Relaxed point defects in BC18OF15 (P-1)

Each is one defect in a periodic cell, named by the atoms that it adds and removes. Nearby atoms may have rearranged, and its site needn't be the most stable one. Unless it was free, the lattice is the bulk crystal's, which may come from another functional.

F in place of one O atom (B4C72F61O3, charge -1), loosely relaxed in r2SCAN+rVV10:
140
Lattice="-6.2894 -8.403 0.0253 -6.4402 8.2975 0.1562 -3.0495 1.7008 -15.154" pbc="T T T"
F -7.43 2.568 -15.078
F -11.228 0.748 -15.008
F -4.793 0.696 -15.044
F -11.411 -2.431 -14.74
F -8.918 -3.499 -14.402
F -4.951 3.311 -14.292
F -11.593 3.561 -14.236
F -9.307 4.875 -14.08
F -11.645 6.319 -14.033
C -7.134 2.624 -13.767
C -13.608 2.487 -13.712
C -10.67 -2.074 -13.639
C -9.392 -2.599 -13.492
F -2.931 1.636 -13.394
C -5.866 3.02 -13.37
F -9.293 1.979 -13.263
C -12.424 3.077 -13.311
C -9.472 5.886 -13.209
C -10.658 6.606 -13.171
F -12.391 -0.654 -12.881
C -14.488 2.021 -12.758
C -8.081 2.323 -12.806
C -11.113 -1.2 -12.666
F -7.317 -2.731 -12.35
C -8.588 -2.213 -12.429
C -4.37 -0.657 -12.418
F -5.508 0.055 -12.406
F -7.346 5.438 -12.306
C -8.454 6.188 -12.322
C -5.557 3.116 -12.021
C -12.136 3.211 -11.963
C -10.393 -0.85 -11.577
F -4.331 3.515 -11.633
F -11.044 3.904 -11.587
C -9.136 -1.344 -11.507
C -14.233 2.092 -11.387
C -7.821 2.424 -11.432
C -8.604 7.235 -11.433
C -9.766 7.994 -11.411
C -6.528 2.82 -11.083
C -13.023 2.698 -11.034
F -10.079 1.653 -10.762
O -3.454 0.734 -10.7
B -8.844 -6.645 -10.479
F -7.634 7.511 -10.548
F -8.287 -0.976 -10.443
B -8.944 2.217 -10.389
F -8.579 -3.776 -9.968
F -6.186 2.932 -9.785
F -12.692 2.835 -9.735
F -8.631 4.975 -9.664
F -5.7 -2.664 -9.587
F -5.879 0.047 -9.397
F -5.573 5.737 -9.436
C -9.059 -5.928 -9.101
F -11.959 0.094 -9.148
C -8.986 -4.545 -8.946
C -9.011 2.757 -8.916
C -9.01 4.122 -8.682
C -6.04 -2.099 -8.426
C -6.11 -0.717 -8.326
C -5.95 6.306 -8.292
C -12.275 -0.711 -8.137
F -3.236 0.421 -8.007
F -9.437 0.613 -7.999
C -3.175 1.77 -7.994
C -9.427 1.954 -7.861
C -9.335 -3.893 -7.774
F -9.303 -2.55 -7.694
C -9.433 4.68 -7.487
F -6.238 -4.227 -7.393
C -6.296 -2.883 -7.308
F -6.265 4.156 -7.328
F -9.476 6.017 -7.343
C -6.303 5.499 -7.216
C -6.388 -0.147 -7.095
F -6.444 1.202 -7.052
C -12.643 -0.174 -6.915
F -12.707 1.174 -6.849
C -3.501 2.383 -6.798
C -9.732 -4.639 -6.675
C -9.839 2.472 -6.647
C -9.845 3.847 -6.457
C -6.61 -2.274 -6.106
C -6.676 6.089 -6.023
C -6.637 -0.893 -5.941
C -6.69 7.464 -5.823
F -10.257 1.659 -5.667
F -3.9 1.654 -5.747
F -10.086 -4.035 -5.531
F -10.276 4.36 -5.293
F -6.87 -3.088 -5.056
F -9.502 -1.202 -5.128
F -3.154 -1.066 -5.14
F -7.008 5.255 -5.009
B -6.827 -0.207 -4.55
F -8.194 2.325 -4.395
B -6.879 8.129 -4.43
F -8.128 -6.128 -4.341
O -5.931 0.811 -4.327
O -12.249 0.72 -4.168
C -2.768 -1.036 -3.851
C -9.136 -1.131 -3.832
C -5.962 -6.517 -3.496
C -7.138 -5.778 -3.497
C -7.878 -0.632 -3.481
C -1.488 -0.593 -3.517
C -6.081 1.854 -3.476
C -7.238 2.62 -3.498
F -11.241 -2.072 -3.27
F -4.903 -1.89 -3.29
C -10.05 -1.56 -2.888
C -3.69 -1.443 -2.905
C -7.289 -4.662 -2.697
F -8.436 -3.968 -2.737
F -8.521 4.436 -2.729
F -3.919 1.537 -2.577
C -5.062 2.241 -2.612
C -7.405 3.697 -2.65
F -10.193 1.538 -2.526
C -11.35 2.223 -2.545
C -1.191 -0.583 -2.153
C -7.606 -0.585 -2.111
C -5.04 -4.946 -1.909
C -6.236 -4.239 -1.905
C -5.223 3.315 -1.75
C -6.404 4.043 -1.759
F -6.401 -0.168 -1.668
C -3.35 -1.414 -1.56
C -9.737 -1.503 -1.536
F -12.695 -0.321 -1.55
F -6.375 -3.146 -1.151
C -2.087 -0.987 -1.183
F -4.023 -4.557 -1.131
C -8.504 -1.002 -1.147
F -4.246 3.639 -0.898
F -6.576 5.082 -0.929
F -10.594 -1.942 -0.62
F -4.204 -1.803 -0.618
F -10.854 0.727 0.132

C in place of one B atom (B7C145F120O8, charge +1), relaxed in r2SCAN+rVV10:
280
Lattice="-12.6542 -8.4557 0.1161 -12.805 8.2448 0.247 -3.0495 1.7008 -15.154" pbc="T T T"
F -4.902 0.75 -15.079
F -11.253 0.701 -15.004
F -17.631 0.655 -14.908
F -24.001 0.614 -14.811
F -26.72 2.42 -14.805
F -11.508 3.451 -14.264
F -17.803 -4.945 -14.244
F -17.875 3.402 -14.165
F -11.563 -2.077 -14.078
F -15.56 -3.535 -13.999
F -17.92 -2.12 -14.006
F -24.32 3.321 -13.986
F -9.274 4.884 -14.021
F -11.632 6.296 -14.022
F -15.637 4.856 -13.876
F -17.989 6.245 -13.886
C -7.264 2.63 -13.838
F -22.026 4.754 -13.827
C -13.619 2.566 -13.745
C -19.986 2.514 -13.648
C -26.422 2.415 -13.508
C -6.023 3.099 -13.442
F -15.745 -6.608 -13.265
F -9.379 1.817 -13.325
C -12.377 3.034 -13.345
C -15.735 -2.486 -13.177
C -9.382 -2.443 -13.249
C -16.932 -1.782 -13.167
C -10.575 -1.734 -13.238
F -15.739 1.761 -13.237
C -18.744 2.979 -13.247
C -22.102 -2.533 -13.075
C -23.298 -1.825 -13.064
F -22.113 1.73 -13.131
C -25.183 2.892 -13.086
C -15.801 5.901 -13.065
C -17.004 6.599 -13.057
C -8.172 2.217 -12.88
C -14.539 -6.247 -12.823
C -14.528 2.154 -12.79
C -20.894 2.108 -12.689
F -5.508 0.122 -12.459
C -8.356 -2.074 -12.397
C -10.736 -0.656 -12.379
F -11.891 0.026 -12.392
F -13.577 -2.837 -12.276
C -14.715 -2.119 -12.318
C -17.093 -0.709 -12.299
F -18.249 -0.03 -12.308
F -19.941 -2.872 -12.176
C -21.082 -2.169 -12.212
C -23.456 -0.753 -12.199
F -24.613 -0.06 -12.214
F -13.639 5.567 -12.172
C -14.769 6.276 -12.214
C -17.168 7.682 -12.203
C -5.713 3.15 -12.09
F -20.017 5.469 -12.113
C -12.066 3.084 -11.993
C -18.429 3.028 -11.897
C -24.875 2.951 -11.728
F -17.164 -4.823 -11.583
F -10.87 3.571 -11.603
C -14.887 -1.052 -11.458
C -8.53 -0.999 -11.545
C -16.061 -0.307 -11.454
C -9.701 -0.253 -11.538
C -7.902 2.242 -11.511
F -17.235 3.524 -11.51
C -14.271 -6.203 -11.434
C -21.257 -1.101 -11.352
C -22.428 -0.354 -11.351
C -14.26 2.18 -11.421
C -14.931 7.363 -11.377
C -16.113 8.09 -11.393
C -20.622 2.129 -11.32
F -23.69 3.437 -11.341
C -6.64 2.722 -11.156
C -12.998 2.661 -11.062
C -13.001 -5.707 -11.046
C -19.358 2.606 -10.962
O -3.492 0.915 -10.78
F -7.555 -0.69 -10.672
O -9.856 0.786 -10.682
F -13.921 -0.754 -10.574
O -16.219 0.729 -10.596
C -15.24 -6.592 -10.458
F -20.289 -0.799 -10.471
O -22.586 0.686 -10.494
B -8.965 1.807 -10.453
F -13.973 7.687 -10.5
B -15.325 1.75 -10.366
B -21.681 1.698 -10.261
F -14.963 -3.791 -10.026
F -8.763 4.691 -9.951
F -6.273 2.773 -9.859
F -15.143 4.64 -9.862
F -12.662 -5.665 -9.759
F -12.646 2.719 -9.764
F -21.504 4.583 -9.766
F -19.003 2.664 -9.665
F -11.955 -2.83 -9.401
F -18.28 -2.875 -9.297
F -5.535 -0.055 -9.302
F -18.387 5.471 -9.252
F -12.021 5.527 -9.33
C -15.402 -5.972 -9.173
F -11.911 -0.104 -9.203
F -18.273 -0.153 -9.107
C -9.166 2.515 -9.076
C -15.327 -4.573 -9.006
F -24.633 -0.208 -9.006
C -15.532 2.459 -8.99
C -21.89 2.408 -8.886
C -9.12 3.898 -8.916
C -15.493 3.841 -8.827
C -21.852 3.791 -8.727
C -12.296 -2.23 -8.251
C -18.646 -2.279 -8.153
C -12.272 -0.847 -8.153
C -5.914 -0.798 -8.25
F -3.095 0.392 -8.2
C -3.13 1.725 -8.16
C -12.371 6.116 -8.18
C -18.637 -0.896 -8.057
C -18.742 6.064 -8.105
C -12.348 7.499 -8.074
F -9.516 0.443 -7.958
F -15.871 0.384 -7.872
C -15.882 1.734 -7.85
C -9.522 1.792 -7.937
C -15.691 -3.96 -7.826
C -9.384 -3.815 -7.792
F -22.237 0.335 -7.766
F -15.679 -2.627 -7.724
F -9.37 -2.471 -7.712
C -22.245 1.684 -7.747
C -9.454 4.536 -7.733
F -9.437 5.88 -7.65
C -15.828 4.475 -7.643
F -15.813 5.821 -7.56
F -12.691 -4.336 -7.236
F -12.759 4.009 -7.166
F -19.004 -4.39 -7.133
C -19.012 -3.043 -7.053
C -12.663 -2.988 -7.148
C -6.25 -0.193 -7.054
F -19.125 3.961 -7.081
C -12.743 5.351 -7.082
C -12.61 -0.246 -6.951
F -6.252 1.158 -7.041
C -19.11 5.305 -7.003
C -18.98 -0.298 -6.857
F -12.622 1.101 -6.936
C -16.11 -6.131 -6.845
C -25.349 -0.36 -6.761
F -18.995 1.05 -6.84
C -16.08 -4.742 -6.739
C -9.754 -4.577 -6.692
F -25.373 0.992 -6.747
C -9.856 2.39 -6.736
C -16.218 2.329 -6.647
C -9.828 3.774 -6.634
C -22.584 2.284 -6.547
C -16.196 3.713 -6.542
C -6.642 -2.296 -6.069
C -12.999 -2.351 -5.966
C -19.362 -2.407 -5.873
C -6.603 -0.912 -5.912
F -3.796 1.584 -5.914
C -13.085 5.989 -5.899
C -12.961 -0.968 -5.81
C -19.332 -1.024 -5.719
F -10.226 1.647 -5.689
C -13.049 7.372 -5.739
F -16.42 -4.16 -5.599
F -16.584 1.582 -5.601
F -10.106 -3.984 -5.546
F -22.957 1.54 -5.501
F -10.18 4.367 -5.487
F -16.546 4.305 -5.395
F -9.484 -1.168 -5.136
F -6.995 -3.086 -5.033
F -15.844 -1.262 -5.042
F -15.935 7.115 -4.964
F -13.358 -3.144 -4.933
F -22.218 -1.28 -4.945
F -13.441 5.197 -4.866
F -19.715 -3.2 -4.838
B -6.807 -0.198 -4.535
B -13.172 -0.256 -4.432
B -13.256 8.083 -4.362
F -14.506 -6.106 -4.319
B -19.54 -0.312 -4.341
O -5.91 0.823 -4.316
F -8.211 2.294 -4.33
O -12.281 0.766 -4.207
F -14.579 2.241 -4.229
O -18.647 0.707 -4.117
F -20.945 2.182 -4.137
O -25.017 0.65 -4.028
C -9.134 -1.108 -3.838
C -15.5 -1.179 -3.74
C -15.585 7.177 -3.664
C -21.869 -1.222 -3.647
C -7.871 -0.627 -3.477
C -6.07 1.859 -3.452
C -12.373 -6.553 -3.422
C -13.543 -5.804 -3.427
F -4.911 -1.972 -3.375
C -14.241 -0.69 -3.382
C -7.246 2.598 -3.447
F -11.263 -2.02 -3.299
C -20.607 -0.742 -3.286
C -18.803 1.748 -3.26
C -12.44 1.804 -3.349
C -19.978 2.49 -3.257
C -13.615 2.546 -3.346
C -14.322 7.658 -3.306
F -17.631 -2.088 -3.205
F -11.346 6.326 -3.225
C -3.717 -1.485 -2.982
C -10.068 -1.53 -2.908
C -16.438 -1.592 -2.811
F -8.497 -3.986 -2.681
C -22.805 -1.643 -2.717
C -11.348 -6.155 -2.568
C -13.726 -4.735 -2.57
F -14.867 -4.031 -2.614
F -3.881 1.58 -2.591
C -5.041 2.259 -2.604
C -7.427 3.663 -2.584
F -8.571 4.363 -2.62
F -10.25 1.527 -2.492
C -11.408 2.205 -2.503
C -13.796 3.612 -2.485
F -14.938 4.315 -2.521
F -16.615 1.469 -2.4
C -17.772 2.149 -2.415
C -20.158 3.558 -2.399
F -23.001 1.401 -2.291
C -7.603 -0.601 -2.108
C -13.978 -0.657 -2.011
C -20.339 -0.712 -1.917
C -14.056 7.688 -1.937
C -11.517 -5.081 -1.707
C -12.711 -4.371 -1.701
F -6.394 -0.207 -1.658
C -6.408 4.027 -1.721
C -17.863 -5.128 -1.617
C -9.756 -1.48 -1.556
C -3.406 -1.432 -1.63
F -12.77 -0.26 -1.561
C -11.578 3.273 -1.633
C -12.777 3.972 -1.62
C -16.133 -1.535 -1.458
F -19.131 -0.318 -1.467
C -17.94 3.22 -1.548
C -19.138 3.922 -1.536
F -12.847 8.084 -1.487
C -22.494 -1.587 -1.367
C -8.515 -1.014 -1.155
C -2.164 -0.967 -1.233
C -14.892 -1.066 -1.059
C -21.255 -1.118 -0.966
F -10.536 -4.75 -0.853
F -12.887 -3.334 -0.87
F -6.51 -3.287 -0.948
F -16.878 -4.792 -0.771
F -19.24 -3.391 -0.773
F -10.596 3.611 -0.783
F -12.955 5.007 -0.78
F -4.276 -1.847 -0.71
F -16.958 3.557 -0.698
F -10.627 -1.901 -0.639
F -10.714 6.458 -0.561
F -17.005 -1.951 -0.54
F -4.528 0.907 0.014
F -10.884 0.849 0.106
F -17.253 0.799 0.204
